Relaxed point defects in Cu2CdSiTeS3 (Cm)

Each is one defect in a periodic cell, named by the atoms that it adds and removes. Nearby atoms may have rearranged, and its site needn't be the most stable one. Unless it was free, the lattice is the bulk crystal's, which may come from another functional.

One Te vacancy (Cd8Cu16S24Si8Te7), relaxed in r2SCAN:
63
Lattice="-7.997 -7.9383 -0.002 7.997 -7.9383 0.002 -23.6531 0 10.6273" pbc="T T T"
Cu -4.028 -10.106 0.043
Cu 0.025 -9.73 0.033
Cu 0.025 -6.147 0.033
Cu -4.028 -5.771 0.043
S -1.995 -14.153 1.091
S -2.02 -9.647 1.135
S -2.02 -6.229 1.135
S -1.995 -1.724 1.091
S 1.998 -10.193 1.178
S 1.998 -5.684 1.178
S -6.03 -10.091 1.251
S -6.03 -5.785 1.251
Cd -1.869 -11.91 2.367
Si -9.734 -7.938 2.414
Cd -1.869 -3.967 2.367
Si -6.069 -11.875 2.458
Si -2.144 -7.938 2.481
Cd 2.351 -7.938 2.53
Si -6.069 -4.002 2.458
Cd -7.053 -7.938 2.562
S -7.749 -11.866 3.824
S -11.409 -7.938 3.843
S -3.841 -7.938 3.756
S -7.749 -4.011 3.824
Te -12.105 -11.912 4.001
Te -16.079 -7.938 3.95
Te -12.105 -3.965 4.001
Cu -11.754 -14.151 5.24
Cu -11.754 -1.726 5.24
Cu -15.817 -10.141 5.271
Cu -11.757 -9.7 5.262
Cu -11.757 -6.177 5.262
Cu -15.817 -5.736 5.271
Cu -7.728 -10.387 5.516
Cu -7.728 -5.49 5.516
S -13.818 -14.188 6.398
S -17.828 -10.2 6.445
S -13.805 -9.65 6.399
S -13.805 -6.227 6.399
S -17.828 -5.677 6.445
S -13.818 -1.688 6.398
S -9.797 -10.16 6.45
S -9.797 -5.716 6.45
Cd -13.61 -11.903 7.679
Cd -17.645 -7.938 7.719
Si -13.877 -7.938 7.727
Cd -13.61 -3.973 7.679
Si -17.857 -11.916 7.768
Si -21.908 -7.938 7.761
Cd -9.659 -7.938 7.803
Si -17.857 -3.961 7.768
S -15.521 -7.938 9.126
S -19.519 -11.937 9.155
S -23.522 -7.938 9.182
S -19.519 -3.939 9.155
Te -23.872 -11.9 9.289
Te -27.949 -7.938 9.309
Te -19.933 -7.938 9.291
Te -23.872 -3.977 9.289
Cu -23.603 -14.094 10.619
Cu -19.651 -10.138 10.618
Cu -19.651 -5.739 10.618
Cu -23.603 -1.783 10.619
